Relaxed structures: Lu on ZnS(001)

The contact is strained to fit the semiconductor's face, in one or more orientations, and the learned potential PET-MAD chose the terminations. DFT then relaxed each cell, with the semiconductor's middle held.

A periodic cell with two interfaces (Lu44S57Zn48), relaxed in r2SCAN:
149
Lattice="3.8099 7.6198 0 -7.6198 7.6198 0 0.6327 3.0341 37.0717" pbc="T T T"
S 0 1.905 0.673
S -3.81 5.715 0.673
S 0 5.715 0.673
S -3.81 9.525 0.673
S 0 9.525 0.673
S -3.81 13.335 0.673
Zn -1.905 5.715 2.021
Zn 1.905 5.715 2.021
Zn -5.715 9.525 2.021
Zn -1.905 9.525 2.021
Zn 1.905 9.525 2.021
Zn -1.905 13.335 2.021
S -1.905 3.81 3.368
S -5.715 7.62 3.368
S -1.905 7.62 3.368
S 1.905 7.62 3.368
S -5.715 11.43 3.368
S -1.905 11.43 3.368
Zn 0 3.81 4.715
Zn -3.81 7.62 4.715
Zn 0 7.62 4.715
Zn -3.81 11.43 4.715
Zn 0 11.43 4.715
Zn -3.81 15.24 4.715
S 0.088 1.896 5.992
S -3.787 5.733 6.045
S -3.866 9.517 6.035
S -0.045 9.533 6.022
S 0.07 5.717 6.187
S -3.823 13.303 6.186
Zn 1.989 9.777 7.179
Zn -2.001 9.466 7.313
Zn -1.914 5.812 7.447
Zn -5.686 9.339 7.448
Zn -1.814 13.225 7.448
Lu 1.972 5.529 8.117
S -2.17 3.877 8.663
S 1.86 8.05 8.702
S -5.535 7.491 8.839
S -1.979 11.295 8.751
S -1.831 7.715 8.899
S 1.298 3.206 9.09
Lu 0.025 9.672 9.678
Lu 3.873 8.481 10.352
S -4.6 13.477 10.628
Zn -1.317 3.81 10.935
Lu -3.731 7.812 10.861
Zn -0.772 6.546 10.975
Lu -2.287 12.243 11.157
Lu 1.446 4.069 11.602
Zn -3.031 5.367 11.792
S -3.923 10.24 11.937
S -2.205 14.724 12.106
Zn 0.221 10.75 12.251
Zn 0.605 8.284 12.404
Zn -0.905 2.185 12.812
Lu -4.53 14.432 13.395
Lu -1.889 9.756 13.628
Lu -0.896 6.225 13.717
Lu -5.56 9.007 13.719
S -3.296 7.579 13.81
S 1.461 4.87 14.154
Lu -1.064 13.13 14.154
Zn -2.433 3.892 14.305
Lu 1.181 8.903 15.212
Lu -4.013 11.656 15.496
Lu 0.067 3.073 15.589
S -0.906 7.46 16.123
Lu -3.563 8.411 16.452
S -0.884 13.507 16.741
Lu -3.151 15.13 16.657
Lu -2.066 5.116 16.833
Lu 1.37 6.005 16.856
Lu -1.052 10.791 16.992
Lu -5.883 10.699 18.412
Lu 2.261 9.385 18.586
Lu -0.793 7.802 18.825
Lu -3.166 12.544 18.896
Lu -3.842 6.279 19.194
Lu -0.957 4.728 19.934
Lu -3.327 9.434 19.963
Lu 1.848 6.348 20.197
Lu -0.33 10.74 20.204
Lu -2.674 15.627 20.163
Lu -2.165 7.141 21.847
Lu -4.593 11.551 21.872
Lu -1.617 13.135 21.855
Lu -0.058 2.565 21.974
Lu 0.958 8.612 22.209
Lu 1.059 11.746 22.9
Lu -4.135 14.61 23.015
Lu -1.881 10.115 23.374
Lu -4.911 8.569 23.484
Lu 0.41 5.513 23.557
S -3.674 6.333 23.96
S -0.763 7.801 23.995
S -6.117 10.815 24.167
S -2.899 15.186 25.132
S 0.111 10.891 25.199
Lu 2.8 10.412 25.419
Lu -1.783 12.864 25.456
S -3.301 9.355 25.682
S -0.042 5.259 26.237
Lu -2.039 7.043 26.226
Lu 2.307 7.129 26.7
Zn 0.112 8.999 26.708
Lu -5.288 10.506 26.899
S -3.933 12.632 26.918
S -0.273 13.526 27.443
S 3.906 9.262 27.464
Zn 0.575 11.347 27.962
Zn 2.324 9.789 29.044
S 1.906 7.42 29.288
Zn -3.999 13.329 29.339
Zn -1.511 13.301 29.414
S -1.601 6.628 29.629
S -1.332 10.887 29.594
S -5.131 10.964 29.575
Zn -1.374 4.415 29.877
Zn 0.562 3.028 30.901
Zn -3.666 6.874 30.934
Zn 0.316 6.867 30.92
Zn -3.272 10.641 30.966
Zn -2.524 14.506 31.119
Zn 0.201 10.644 31.215
S 0.633 4.939 32.357
S -3.177 8.749 32.357
S 0.633 8.749 32.357
S -3.177 12.559 32.357
S 0.633 12.559 32.357
S -3.177 16.369 32.357
Zn -1.272 4.939 33.704
Zn -5.082 8.749 33.704
Zn -1.272 8.749 33.704
Zn 2.538 8.749 33.704
Zn -5.082 12.559 33.704
Zn -1.272 12.559 33.704
S -1.272 6.844 35.051
S 2.538 6.844 35.051
S -5.082 10.654 35.051
S -1.272 10.654 35.051
S 2.538 10.654 35.051
S -1.272 14.464 35.051
Zn 0.633 3.034 36.398
Zn -3.177 6.844 36.398
Zn 0.633 6.844 36.398
Zn -3.177 10.654 36.398
Zn 0.633 10.654 36.398
Zn -3.177 14.464 36.398

A periodic cell with two interfaces (Lu26S39Zn31), relaxed in r2SCAN:
96
Lattice="3.8099 3.8099 0 -7.6198 7.6198 0 3.8223 -1.6978 35.9055" pbc="T T T"
S 0 1.905 0.674
S -3.81 5.715 0.674
S 0 5.715 0.674
S -3.81 9.525 0.674
Zn 1.905 1.905 2.021
Zn -1.905 5.715 2.021
Zn 1.905 5.715 2.021
Zn -1.905 9.525 2.021
S -1.905 3.81 3.368
S 1.905 3.81 3.368
S -5.715 7.62 3.368
S -1.905 7.62 3.368
Zn 0 3.81 4.715
Zn 3.81 3.81 4.715
Zn -3.81 7.62 4.715
Zn 0 7.62 4.715
S -0.041 1.916 6.045
S -3.722 9.512 6.019
S -3.756 5.698 6.081
S -0.055 5.733 6.07
Zn 1.954 1.986 7.248
Zn 1.834 5.771 7.422
Zn -1.843 9.313 7.435
Zn -1.881 5.803 7.558
S -5.546 7.591 8.518
S 1.78 3.804 8.608
S -2.065 3.861 8.869
S -2.014 7.616 9.015
Zn 3.813 3.972 9.413
Zn -0.192 8.073 10.445
Lu -4.879 7.657 11.015
S 0.682 1.709 11.162
Lu -1 3.646 11.194
S -3.489 9.83 11.197
S 0.959 5.333 11.352
Lu 2.92 4.066 12.714
Zn -3.029 5.681 12.699
Lu -2.106 8.93 13.2
Lu 0.166 6.636 13.384
S 1.467 0.016 13.921
S -1.046 2.585 13.938
Lu -3.927 7.123 15.233
Lu 1.148 2.215 15.288
Lu -1.559 4.74 15.344
Lu 4.299 2.765 16.292
Lu 1.704 5.372 16.328
Lu -0.851 7.856 16.431
Lu 2.374 0.895 18.278
Lu -0.16 3.437 18.308
Lu -2.729 5.966 18.379
Lu 3.005 4.071 19.427
Lu -2.099 9.16 19.444
Lu 0.481 6.592 19.455
Lu 1.09 2.177 21.229
Lu -4.05 7.301 21.234
Lu -1.361 4.626 21.251
Lu -0.821 7.877 22.737
Lu 4.251 2.8 22.88
Lu 1.739 5.352 22.873
S -2.701 5.95 23.046
S 2.273 0.973 23.252
S -0.067 3.35 23.316
S -2.113 9.093 24.755
S 0.504 6.669 24.862
Lu -3.967 7.179 24.898
Lu -1.429 4.8 24.954
S 2.983 4.143 25.126
Lu 1.227 2.117 25.468
Zn 1.07 4.978 26.657
S -2.942 5.843 26.839
Zn 2.136 -0.038 27.194
Zn -1.1 4.504 27.872
Zn -1.696 7.061 28.33
S 1.808 2.081 28.354
S 5.582 1.803 28.538
S 1.971 6.195 28.492
Zn 0.042 2.094 29.823
Zn 3.645 2.142 29.78
Zn -0.057 5.93 29.767
Zn -0.421 9.728 30.078
S 3.822 0.207 31.191
S 0.012 4.017 31.191
S 3.822 4.017 31.191
S 0.012 7.827 31.191
Zn 1.917 0.207 32.538
Zn -1.893 4.017 32.538
Zn 1.917 4.017 32.538
Zn -1.893 7.827 32.538
S 1.917 2.112 33.885
S 5.727 2.112 33.885
S -1.893 5.922 33.885
S 1.917 5.922 33.885
Zn 0.012 2.112 35.232
Zn 3.822 2.112 35.232
Zn -3.798 5.922 35.232
Zn 0.012 5.922 35.232
